Relaxed surfaces of TaPt3 (I4/mmm)

Miller indices refer to the conventional cell with roughly a = 3.9 Å, c = 8.1 Å. A slab's termination, or an adsorbate's site, needn't be the most stable one. Unless it was free, the lattice is the bulk crystal's, which may come from another functional.

A (112) slab (12 Pt and 4 Ta atoms), relaxed in r2SCAN:
16
Lattice="4.8916 0 0 0 5.5679 0 0 0 21.7673" pbc="T T F"
Pt 4.875 2.784 7.383
Pt 2.5 1.427 7.455
Pt 2.5 4.141 7.455
Ta 0.038 0 7.634
Ta 3.354 2.784 9.609
Pt 3.317 0 9.709
Pt 0.885 1.393 9.771
Pt 0.885 4.175 9.771
Pt 4.145 1.391 11.996
Pt 4.145 4.177 11.996
Pt 1.713 2.784 12.059
Ta 1.676 0 12.158
Ta 0.1 2.784 14.133
Pt 2.53 1.357 14.312
Pt 2.53 4.211 14.312
Pt 0.155 0 14.384

A (112) slab with C added as an adsorbate (1 C, 24 Pt and 8 Ta atoms), relaxed in r2SCAN with the first 16 atoms held:
33
Lattice="4.8916 5.5679 0 -4.8916 5.5679 0 0 0 21.7673" pbc="T T F"
Pt -0.016 2.784 6.133
Pt -0.016 8.352 6.133
Pt -2.392 4.141 6.205
Pt 2.5 4.141 6.205
Pt -2.392 6.995 6.205
Pt 2.5 6.995 6.205
Ta -4.853 5.568 6.384
Ta 0.038 5.568 6.384
Ta -1.538 2.784 8.359
Ta -1.538 8.352 8.359
Pt 0.885 1.393 8.521
Pt 0.885 4.175 8.521
Pt -1.575 5.568 8.459
Pt 3.317 5.568 8.459
Pt 0.885 6.961 8.521
Pt 0.885 9.742 8.521
Pt -0.754 4.18 10.726
Pt -0.757 6.986 10.726
Pt -0.742 1.379 10.757
Pt 1.713 2.807 10.818
Pt 1.745 8.361 10.78
Pt -0.763 9.745 10.761
Ta -3.22 5.564 10.881
Ta 1.669 5.588 10.896
Ta 0.077 2.774 12.891
Pt -2.322 6.894 13
Ta 0.181 8.245 12.964
Pt -2.307 4.186 13.051
Pt 2.442 4.161 13.109
Pt 0.123 5.552 13.114
Pt 2.504 6.946 13.083
Pt -4.658 5.703 13.309
C -0.732 9.749 14.005

A (112) slab with C added as an adsorbate (1 C, 24 Pt and 8 Ta atoms), relaxed in r2SCAN with the first 16 atoms held:
33
Lattice="4.8916 5.5679 0 -4.8916 5.5679 0 0 0 21.7673" pbc="T T F"
Pt -0.016 2.784 6.133
Pt -0.016 8.352 6.133
Pt -2.392 4.141 6.205
Pt 2.5 4.141 6.205
Pt -2.392 6.995 6.205
Pt 2.5 6.995 6.205
Ta -4.853 5.568 6.384
Ta 0.038 5.568 6.384
Ta -1.538 2.784 8.359
Ta -1.538 8.352 8.359
Pt 0.885 1.393 8.521
Pt 0.885 4.175 8.521
Pt -1.575 5.568 8.459
Pt 3.317 5.568 8.459
Pt 0.885 6.961 8.521
Pt 0.885 9.742 8.521
Pt -0.783 4.177 10.69
Pt -0.747 1.404 10.765
Pt 1.711 2.774 10.817
Pt -0.772 6.956 10.757
Pt 1.717 8.345 10.804
Pt -0.738 9.763 10.764
Ta -3.216 5.548 10.868
Ta 1.668 5.559 10.896
Ta 0.104 8.343 12.907
Ta 0.065 2.881 12.977
Pt -2.347 4.171 13.048
Pt 2.473 4.209 13.06
Pt 0.128 5.556 13.128
Pt -2.251 6.923 13.137
Pt 2.463 6.936 13.072
Pt 0.023 11.001 13.218
C 0.942 1.358 14.057

A (112) slab with O added as an adsorbate (1 O, 24 Pt and 8 Ta atoms), relaxed in r2SCAN with the first 16 atoms held:
33
Lattice="4.8916 5.5679 0 -4.8916 5.5679 0 0 0 21.7673" pbc="T T F"
Pt -0.016 2.784 6.133
Pt -0.016 8.352 6.133
Pt -2.392 4.141 6.205
Pt 2.5 4.141 6.205
Pt -2.392 6.995 6.205
Pt 2.5 6.995 6.205
Ta -4.853 5.568 6.384
Ta 0.038 5.568 6.384
Ta -1.538 2.784 8.359
Ta -1.538 8.352 8.359
Pt 0.885 1.393 8.521
Pt 0.885 4.175 8.521
Pt -1.575 5.568 8.459
Pt 3.317 5.568 8.459
Pt 0.885 6.961 8.521
Pt 0.885 9.742 8.521
Pt -0.749 1.387 10.74
Pt -0.749 4.181 10.741
Pt -0.748 6.973 10.735
Pt -0.748 9.731 10.736
Pt 1.732 2.784 10.793
Pt 1.749 8.352 10.752
Ta -3.22 5.552 10.892
Ta 1.672 5.584 10.892
Ta 0.098 2.784 12.862
Pt 2.526 4.229 13.003
Pt -2.365 6.907 13.003
Pt -2.373 4.207 13.057
Pt 0.148 5.516 13.096
Pt -4.743 5.621 13.096
Pt 2.518 6.929 13.057
Ta 0.126 8.354 13.267
O -0.351 8.353 14.928

A (112) slab (24 Pt and 8 Ta atoms), relaxed in r2SCAN with the first 16 atoms held:
32
Lattice="4.8916 5.5679 0 -4.8916 5.5679 0 0 0 21.7673" pbc="T T F"
Pt -0.016 2.784 6.133
Pt -0.016 8.352 6.133
Pt -2.392 4.141 6.205
Pt 2.5 4.141 6.205
Pt -2.392 6.995 6.205
Pt 2.5 6.995 6.205
Ta -4.853 5.568 6.384
Ta 0.038 5.568 6.384
Ta -1.538 2.784 8.359
Ta -1.538 8.352 8.359
Pt 0.885 1.393 8.521
Pt 0.885 4.175 8.521
Pt -1.575 5.568 8.459
Pt 3.317 5.568 8.459
Pt 0.885 6.961 8.521
Pt 0.885 9.742 8.521
Pt -0.755 1.39 10.746
Pt -0.754 4.178 10.747
Pt -0.754 6.959 10.747
Pt -0.753 9.745 10.748
Pt 1.706 2.784 10.811
Pt 1.707 8.352 10.812
Ta -3.224 5.569 10.906
Ta 1.668 5.567 10.906
Ta 0.081 2.784 12.885
Ta 0.08 8.354 12.885
Pt -2.38 4.213 13.063
Pt 2.511 4.211 13.062
Pt -4.757 5.569 13.13
Pt 0.134 5.567 13.13
Pt -2.38 6.925 13.062
Pt 2.512 6.924 13.063
